Relaxed structures: Rh5Pt7

In Rh5Pt7, one Pt atom in 21 (next to 6 Pt and 6 Rh) was replaced by Al, Pd or Ir. All runs used one cell of 36 atoms, in which the atoms and the lattice relaxed.

Rh5Pt7 (C2/m), relaxed in r2SCAN:
{"group": "C2/m", "cell": {"a": 11.665, "b": 3.869, "c": 8.706, "beta": 116.66}, "sites": [["Pt", "2d", 0, 0.5, 0.5], ["Pt", "4i", 0.0836, 0.5, 0.2527], ["Pt", "4i", 0.1654, 0.5, 0.9991], ["Pt", "4i", 0.2491, 0.5, 0.7472], ["Rh", "2a", 0, 0, 0], ["Rh", "4i", 0.0815, 0, 0.7469], ["Rh", "4i", 0.1666, 0, 0.4996]]}

Rh5Pt7 (C2/m), relaxed in PBEsol:
{"group": "C2/m", "cell": {"a": 11.596, "b": 3.848, "c": 8.654, "beta": 116.63}, "sites": [["Pt", "2d", 0, 0.5, 0.5], ["Pt", "4i", 0.0835, 0.5, 0.2525], ["Pt", "4i", 0.1655, 0.5, 0.9992], ["Pt", "4i", 0.2492, 0.5, 0.7472], ["Rh", "2a", 0, 0, 0], ["Rh", "4i", 0.0817, 0, 0.7472], ["Rh", "4i", 0.1665, 0, 0.4997]]}

Rh5Pt7 (C2/m), relaxed in HSE06:
{"group": "C2/m", "cell": {"a": 11.611, "b": 3.847, "c": 8.703, "beta": 116.9}, "sites": [["Pt", "2d", 0, 0.5, 0.5], ["Pt", "4i", 0.0841, 0.5, 0.2535], ["Pt", "4i", 0.1654, 0.5, 0.9988], ["Pt", "4i", 0.2491, 0.5, 0.747], ["Rh", "2a", 0, 0, 0], ["Rh", "4i", 0.0807, 0, 0.745], ["Rh", "4i", 0.1666, 0, 0.4989]]}

Rh5Pt7 (C2/m), relaxed in HSEsol:
{"group": "C2/m", "cell": {"a": 11.523, "b": 3.818, "c": 8.629, "beta": 116.87}, "sites": [["Pt", "2d", 0, 0.5, 0.5], ["Pt", "4i", 0.084, 0.5, 0.2534], ["Pt", "4i", 0.1654, 0.5, 0.9988], ["Pt", "4i", 0.2491, 0.5, 0.7469], ["Rh", "2a", 0, 0, 0], ["Rh", "4i", 0.0808, 0, 0.7453], ["Rh", "4i", 0.1666, 0, 0.499]]}

Al substituting for Pt (next to 6 Pt and 6 Rh) in Rh5Pt7 (C2/m), 1 in 21, relaxed in r2SCAN:
36
Lattice="5.8191 5.793 0.0041 -5.8191 5.793 -0.0041 -3.8945 0 7.7787" pbc="T T T"
Pt -1.925 1.932 0.022
Pt -3.886 3.881 0.018
Rh -0.002 3.859 0.008
Rh -5.796 5.793 0.027
Pt -1.955 5.793 0.029
Pt -3.886 7.705 0.018
Rh -0.002 7.727 0.008
Pt -1.925 9.654 0.022
Al -3.871 5.793 1.943
Pt 0.035 1.877 1.971
Rh -1.974 3.89 1.962
Pt 1.935 3.864 1.973
Pt -0.012 5.793 1.958
Rh 3.892 5.793 1.978
Rh -1.974 7.696 1.962
Pt 1.935 7.722 1.973
Pt 0.035 9.709 1.971
Pt -1.989 5.793 3.832
Pt -1.942 1.938 3.883
Rh -3.893 3.884 3.872
Rh -0.012 3.859 3.869
Rh -5.794 5.793 3.884
Rh 1.93 5.793 3.906
Rh -3.893 7.702 3.872
Rh -0.012 7.727 3.869
Pt -1.942 9.648 3.883
Pt -3.879 1.918 5.836
Pt -5.832 3.857 5.815
Rh -1.962 3.88 5.78
Rh -7.791 5.793 5.824
Pt -3.883 5.793 5.807
Pt -0.021 5.793 5.808
Pt -5.832 7.729 5.815
Rh -1.962 7.706 5.78
Pt -3.879 9.668 5.836
Pt -1.965 5.793 7.763

Al substituting for Pt (next to 6 Pt and 6 Rh) in Rh5Pt7 (C2/m), 1 in 21, relaxed in PBEsol:
36
Lattice="5.7867 5.7639 0.0051 -5.7867 5.7639 -0.0051 -3.8714 0 7.732" pbc="T T T"
Pt -1.916 1.922 0.02
Rh -0.002 3.839 0.006
Pt -3.864 3.859 0.013
Rh -5.767 5.764 0.018
Pt -1.94 5.764 0.024
Pt -3.864 7.669 0.013
Rh -0.002 7.688 0.006
Pt -1.916 9.606 0.02
Rh -1.958 3.868 1.949
Al -3.85 5.764 1.936
Pt -0.013 5.764 1.946
Rh -1.958 7.659 1.949
Pt 0.03 1.873 1.956
Pt 1.924 3.841 1.96
Rh 3.87 5.764 1.964
Pt 1.924 7.687 1.96
Pt 0.03 9.655 1.956
Rh -0.011 3.839 3.848
Pt -1.97 5.764 3.821
Rh -0.011 7.689 3.848
Pt -1.931 1.928 3.86
Rh -3.87 3.86 3.852
Rh -5.769 5.764 3.863
Rh 1.92 5.764 3.88
Rh -3.87 7.668 3.852
Pt -1.931 9.6 3.86
Pt -3.857 1.911 5.799
Pt -5.798 3.838 5.779
Rh -1.949 3.859 5.753
Rh -7.744 5.764 5.789
Pt -3.86 5.764 5.771
Pt -0.016 5.764 5.776
Pt -5.798 7.69 5.779
Rh -1.949 7.669 5.753
Pt -3.857 9.617 5.799
Pt -1.952 5.764 7.719

Al substituting for Pt (next to 6 Pt and 6 Rh) in Rh5Pt7 (C2/m), 1 in 21, relaxed in HSE06:
36
Lattice="5.7935 5.7553 -0.0077 -5.7935 5.7553 0.0077 -3.8931 0 7.7735" pbc="T T T"
Pt -1.912 1.916 0.031
Rh -0.002 3.837 0.008
Pt -3.868 3.857 0.033
Pt -1.954 5.755 0.031
Pt -3.868 7.653 0.033
Rh -0.002 7.673 0.008
Pt -1.912 9.595 0.031
Rh -5.766 5.755 0.064
Al -3.859 5.755 1.942
Pt 0.032 1.867 1.974
Rh -1.975 3.87 1.966
Pt 1.923 3.852 1.97
Pt -0.005 5.755 1.952
Rh 3.865 5.755 1.987
Rh -1.975 7.641 1.966
Pt 1.923 7.659 1.97
Pt 0.032 9.644 1.974
Pt -1.997 5.755 3.814
Pt -1.942 1.933 3.884
Rh -0.021 3.841 3.853
Rh -3.884 3.869 3.87
Rh -5.767 5.755 3.876
Rh 1.915 5.755 3.904
Rh -3.884 7.642 3.87
Rh -0.021 7.67 3.853
Pt -1.942 9.578 3.884
Pt -3.872 1.895 5.842
Pt -5.815 3.83 5.814
Rh -1.969 3.858 5.761
Rh -7.77 5.755 5.812
Pt -3.88 5.755 5.806
Pt -0.036 5.755 5.791
Pt -5.815 7.681 5.814
Rh -1.969 7.652 5.761
Pt -3.872 9.615 5.842
Pt -1.967 5.755 7.749

Al substituting for Pt (next to 6 Pt and 6 Rh) in Rh5Pt7 (C2/m), 1 in 21, relaxed in HSEsol:
36
Lattice="5.7497 5.7128 -0.0051 -5.7497 5.7128 0.0051 -3.8603 0 7.7094" pbc="T T T"
Pt -1.899 1.901 0.028
Pt -3.838 3.825 0.029
Rh -0.002 3.809 0.007
Pt -1.938 5.713 0.029
Pt -3.838 7.6 0.029
Rh -0.002 7.617 0.007
Pt -1.899 9.525 0.028
Rh -5.721 5.713 0.058
Rh -1.957 3.839 1.949
Al -3.83 5.713 1.928
Pt -0.006 5.713 1.936
Rh -1.957 7.587 1.949
Pt 0.031 1.856 1.957
Pt 1.909 3.821 1.956
Rh 3.838 5.713 1.969
Pt 1.909 7.604 1.956
Pt 0.031 9.57 1.957
Rh -3.852 3.837 3.838
Rh -0.019 3.813 3.824
Rh -5.726 5.713 3.844
Pt -1.977 5.713 3.785
Rh -3.852 7.588 3.838
Rh -0.019 7.613 3.824
Pt -1.925 1.917 3.851
Rh 1.902 5.713 3.871
Pt -1.925 9.509 3.851
Rh -1.952 3.83 5.716
Pt -0.032 5.713 5.746
Rh -1.952 7.596 5.716
Pt -3.84 1.882 5.792
Pt -5.769 3.802 5.765
Rh -7.707 5.713 5.766
Pt -3.85 5.713 5.756
Pt -5.769 7.624 5.765
Pt -3.84 9.544 5.792
Pt -1.95 5.713 7.687

Pd substituting for Pt (next to 6 Pt and 6 Rh) in Rh5Pt7 (C2/m), 1 in 21, relaxed in r2SCAN:
36
Lattice="5.8319 5.7999 0.0019 -5.8319 5.7999 -0.0019 -3.906 0 7.7786" pbc="T T T"
Pt -1.934 1.934 0.009
Rh 0 3.867 0
Pt -1.932 5.8 0.005
Rh 0 7.733 0
Pt -1.934 9.666 0.009
Pt -0.007 1.923 1.965
Rh -1.94 3.867 1.969
Pt 1.939 3.861 1.968
Pd -3.892 5.8 1.964
Pt -0.019 5.8 1.966
Rh 3.9 5.8 1.971
Rh -1.94 7.733 1.969
Pt 1.939 7.739 1.968
Pt -0.007 9.677 1.965
Pt -1.951 1.932 3.889
Rh -3.899 3.861 3.895
Rh -0.008 3.864 3.884
Rh -5.845 5.8 3.892
Pt -1.953 5.8 3.886
Rh 1.933 5.8 3.894
Rh -3.899 7.739 3.895
Rh -0.008 7.736 3.884
Pt -1.951 9.668 3.889
Pt -3.894 1.932 5.817
Pt -5.846 3.866 5.813
Rh -1.966 3.87 5.804
Rh -7.801 5.8 5.821
Pt -3.89 5.8 5.799
Pt -0.015 5.8 5.813
Pt -5.846 7.734 5.813
Rh -1.966 7.729 5.804
Pt -3.894 9.668 5.817
Pt -1.971 1.933 7.775
Pt -1.977 5.8 7.773
Rh 1.922 5.8 7.769
Pt -1.971 9.667 7.775

Pd substituting for Pt (next to 6 Pt and 6 Rh) in Rh5Pt7 (C2/m), 1 in 21, relaxed in PBEsol:
36
Lattice="5.7954 5.7706 0.0031 -5.7954 5.7706 -0.0031 -3.8799 0 7.7314" pbc="T T T"
Pt -1.923 1.925 0.008
Rh 0 3.847 0
Pt -1.922 5.771 0.006
Rh 0 7.694 0
Pt -1.923 9.617 0.008
Pt -0.006 1.914 1.951
Rh -1.928 3.847 1.955
Pt 1.927 3.842 1.956
Pd -3.868 5.771 1.951
Pt -0.017 5.771 1.952
Rh 3.874 5.771 1.957
Rh -1.928 7.694 1.955
Pt 1.927 7.699 1.956
Pt -0.006 9.627 1.951
Pt -1.939 1.923 3.865
Rh -3.872 3.843 3.869
Rh -0.009 3.845 3.862
Rh -5.807 5.771 3.867
Pt -1.941 5.771 3.863
Rh 1.923 5.771 3.87
Rh -3.872 7.698 3.869
Rh -0.009 7.697 3.862
Pt -1.939 9.619 3.865
Pt -3.869 1.923 5.782
Pt -5.808 3.847 5.777
Rh -1.952 3.85 5.773
Rh -7.75 5.771 5.784
Pt -3.866 5.771 5.768
Pt -0.013 5.771 5.778
Pt -5.808 7.695 5.777
Rh -1.952 7.691 5.773
Pt -3.869 9.618 5.782
Pt -1.957 1.922 7.729
Pt -1.961 5.771 7.727
Rh 1.913 5.771 7.724
Pt -1.957 9.619 7.729

Pd substituting for Pt (next to 6 Pt and 6 Rh) in Rh5Pt7 (C2/m), 1 in 21, relaxed in HSE06:
36
Lattice="5.806 5.7657 -0.0152 -5.806 5.7657 0.0152 -3.9115 0 7.7726" pbc="T T T"
Pt -1.929 1.922 0.02
Pt -1.921 5.766 0.009
Pt -1.929 9.61 0.02
Pt -0.008 1.906 1.964
Rh -1.933 3.844 1.981
Pt 1.924 3.836 1.963
Pd -3.876 5.766 1.97
Pt -0.022 5.766 1.967
Rh 3.882 5.766 1.973
Rh -1.933 7.688 1.981
Pt 1.924 7.696 1.963
Pt -0.008 9.625 1.964
Pt -1.954 1.921 3.887
Rh -3.895 3.837 3.901
Rh -0.017 3.839 3.868
Rh -5.83 5.766 3.895
Pt -1.95 5.766 3.88
Rh 1.909 5.766 3.891
Rh -3.895 7.694 3.901
Rh -0.017 7.693 3.868
Pt -1.954 9.611 3.887
Pt -3.899 1.919 5.816
Pt -5.836 3.843 5.817
Rh -1.978 3.846 5.781
Rh -7.791 5.766 5.823
Pt -3.892 5.766 5.78
Pt -0.037 5.766 5.799
Pt -5.836 7.689 5.817
Rh -1.978 7.685 5.781
Pt -3.899 9.613 5.816
Rh 1.887 5.766 7.744
Pt -1.983 1.921 7.762
Rh -3.91 3.843 7.771
Pt -1.994 5.766 7.76
Rh -3.91 7.688 7.771
Pt -1.983 9.61 7.762

Pd substituting for Pt (next to 6 Pt and 6 Rh) in Rh5Pt7 (C2/m), 1 in 21, relaxed in HSEsol:
36
Lattice="5.761 5.7224 -0.0122 -5.761 5.7224 0.0122 -3.8772 0 7.7072" pbc="T T T"
Pt -1.914 1.908 0.018
Pt -1.907 5.722 0.009
Pt -1.914 9.537 0.018
Pt -0.007 1.892 1.947
Pt 1.909 3.808 1.947
Pt 1.909 7.637 1.947
Pt -0.007 9.552 1.947
Rh -1.919 3.815 1.962
Pd -3.846 5.722 1.953
Pt -0.021 5.722 1.95
Rh 3.852 5.722 1.955
Rh -1.919 7.63 1.962
Rh -0.016 3.81 3.838
Pt -1.935 5.722 3.848
Rh -0.016 7.635 3.838
Pt -1.937 1.906 3.854
Rh -3.862 3.809 3.866
Rh -5.782 5.722 3.861
Rh 1.897 5.722 3.858
Rh -3.862 7.635 3.866
Pt -1.937 9.538 3.854
Rh -1.958 3.817 5.736
Pt -3.858 5.722 5.735
Rh -1.958 7.628 5.736
Pt -3.865 1.905 5.766
Pt -5.788 3.814 5.766
Rh -7.725 5.722 5.773
Pt -0.033 5.722 5.751
Pt -5.788 7.631 5.766
Pt -3.865 9.54 5.766
Pt -1.964 1.906 7.698
Rh -3.876 3.815 7.706
Pt -1.973 5.722 7.695
Rh 1.878 5.722 7.682
Rh -3.876 7.63 7.706
Pt -1.964 9.539 7.698

Ir substituting for Pt (next to 6 Pt and 6 Rh) in Rh5Pt7 (C2/m), 1 in 21, relaxed in r2SCAN:
36
Lattice="5.827 5.8003 0.0007 -5.827 5.8003 -0.0007 -3.9043 0 7.7752" pbc="T T T"
Pt -1.927 1.934 0.008
Pt 1.929 1.922 0.004
Pt -3.898 3.878 0.003
Rh 0 3.866 0.004
Rh -5.807 5.8 0.045
Pt -1.949 5.8 0.021
Rh 0 7.735 0.004
Pt -1.927 9.666 0.008
Pt -0.005 1.933 1.97
Rh -1.956 3.883 1.965
Pt 1.938 3.873 1.965
Ir -3.889 5.8 1.97
Pt -0.004 5.8 1.96
Rh 3.882 5.8 1.971
Rh -1.956 7.718 1.965
Pt 1.938 7.728 1.965
Pt -0.005 9.668 1.97
Pt -1.954 1.937 3.886
Rh -3.895 3.89 3.872
Rh -0.009 3.869 3.883
Rh -5.814 5.8 3.862
Pt -1.968 5.8 3.865
Rh 1.932 5.8 3.892
Rh -3.895 7.711 3.872
Rh -0.009 7.732 3.883
Pt -1.954 9.663 3.886
Pt -3.889 1.932 5.811
Pt -5.841 3.871 5.807
Rh -1.967 3.868 5.806
Rh -7.795 5.8 5.796
Pt -3.894 5.8 5.827
Pt -0.014 5.8 5.807
Pt -5.841 7.729 5.807
Rh -1.967 7.733 5.806
Pt -3.889 9.669 5.811
Pt -1.965 5.8 7.763

Ir substituting for Pt (next to 6 Pt and 6 Rh) in Rh5Pt7 (C2/m), 1 in 21, relaxed in PBEsol:
36
Lattice="5.7925 5.7706 0.0024 -5.7925 5.7706 -0.0024 -3.8789 0 7.7285" pbc="T T T"
Pt -1.918 1.924 0.007
Pt 1.919 1.913 0.004
Rh 0 3.846 0.003
Pt -3.874 3.857 0.001
Rh -5.775 5.771 0.036
Pt -1.936 5.771 0.018
Rh 0 7.695 0.003
Pt -1.918 9.617 0.007
Pt -0.005 5.771 1.948
Pt -0.004 1.921 1.955
Rh -1.943 3.862 1.951
Pt 1.927 3.851 1.954
Ir -3.866 5.771 1.955
Rh 3.861 5.771 1.958
Rh -1.943 7.68 1.951
Pt 1.927 7.69 1.954
Pt -0.004 9.62 1.955
Rh -5.782 5.771 3.841
Pt -1.954 5.771 3.844
Pt -1.94 1.927 3.862
Rh -0.009 3.849 3.861
Rh -3.87 3.867 3.85
Rh 1.923 5.771 3.869
Rh -3.87 7.674 3.85
Rh -0.009 7.692 3.861
Pt -1.94 9.614 3.862
Pt -3.865 1.922 5.777
Rh -1.953 3.848 5.774
Pt -5.805 3.851 5.773
Rh -7.746 5.771 5.764
Pt -3.869 5.771 5.79
Pt -0.012 5.771 5.774
Pt -5.805 7.691 5.773
Rh -1.953 7.694 5.774
Pt -3.865 9.619 5.777
Pt -1.952 5.771 7.719

Ir substituting for Pt (next to 6 Pt and 6 Rh) in Rh5Pt7 (C2/m), 1 in 21, relaxed in HSE06:
36
Lattice="5.7992 5.7674 -0.0159 -5.7992 5.7674 0.0159 -3.9078 0 7.7683" pbc="T T T"
Pt -1.916 1.927 0.016
Rh -0.001 3.845 0.007
Pt -3.881 3.862 0.013
Pt -1.946 5.767 0.035
Pt -3.881 7.673 0.013
Rh -0.001 7.69 0.007
Pt -1.916 9.607 0.016
Rh -5.775 5.767 0.078
Pt -0.01 1.925 1.976
Rh -1.954 3.866 1.984
Pt 1.924 3.853 1.951
Ir -3.881 5.767 1.984
Pt 0.001 5.767 1.957
Rh 3.853 5.767 1.966
Rh -1.954 7.669 1.984
Pt 1.924 7.682 1.951
Pt -0.01 9.61 1.976
Pt -1.96 1.93 3.883
Rh -3.89 3.875 3.876
Rh -0.015 3.851 3.866
Rh -5.793 5.767 3.858
Pt -1.975 5.767 3.856
Rh 1.911 5.767 3.878
Rh -3.89 7.66 3.876
Rh -0.015 7.684 3.866
Pt -1.96 9.605 3.883
Pt -3.888 1.921 5.803
Pt -5.828 3.854 5.806
Rh -1.975 3.851 5.783
Rh -7.779 5.767 5.787
Pt -3.897 5.767 5.832
Pt -0.026 5.767 5.789
Pt -5.828 7.681 5.806
Rh -1.975 7.684 5.783
Pt -3.888 9.614 5.803
Pt -1.969 5.767 7.742

Ir substituting for Pt (next to 6 Pt and 6 Rh) in Rh5Pt7 (C2/m), 1 in 21, relaxed in HSEsol:
36
Lattice="5.7559 5.7238 -0.0132 -5.7559 5.7238 0.0132 -3.8753 0 7.7032" pbc="T T T"
Pt -1.902 1.912 0.015
Pt -3.852 3.832 0.011
Rh 0 3.816 0.006
Pt -1.93 5.724 0.032
Pt -3.852 7.616 0.011
Rh 0 7.632 0.006
Pt -1.902 9.535 0.015
Rh -5.734 5.724 0.07
Pt 1.911 3.823 1.937
Pt 0 5.724 1.941
Rh 3.826 5.724 1.949
Pt 1.911 7.624 1.937
Pt -0.009 1.91 1.958
Rh -1.937 3.836 1.964
Ir -3.851 5.724 1.965
Rh -1.937 7.612 1.964
Pt -0.009 9.537 1.958
Rh -3.859 3.844 3.843
Rh -0.014 3.821 3.836
Rh -5.75 5.724 3.827
Pt -1.957 5.724 3.825
Rh 1.899 5.724 3.846
Rh -3.859 7.604 3.843
Rh -0.014 7.627 3.836
Pt -1.943 1.915 3.85
Pt -1.943 9.533 3.85
Rh -1.958 3.821 5.738
Rh -7.718 5.724 5.74
Pt -0.024 5.724 5.742
Rh -1.958 7.627 5.738
Pt -3.857 1.906 5.755
Pt -5.782 3.824 5.756
Pt -3.864 5.724 5.782
Pt -5.782 7.624 5.756
Pt -3.857 9.541 5.755
Pt -1.952 5.724 7.68
